Relaxed crystal structures

HfSnN2 (R-3m), relaxed in r2SCAN:
{"group": "R-3m", "cell": {"a": 3.279, "c": 18.055}, "sites": [["Sn", "3a", 0, 0, 0], ["Hf", "3b", 0, 0, 0.5], ["N", "6c", 0, 0, 0.2306]]}

HfSnN2 (R-3m), relaxed in r2SCAN:
{"group": "R-3m", "cell": {"a": 3.268, "c": 19.26}, "sites": [["Sn", "3a", 0, 0, 0], ["Hf", "3b", 0, 0, 0.5], ["N", "6c", 0, 0, 0.1091]]}
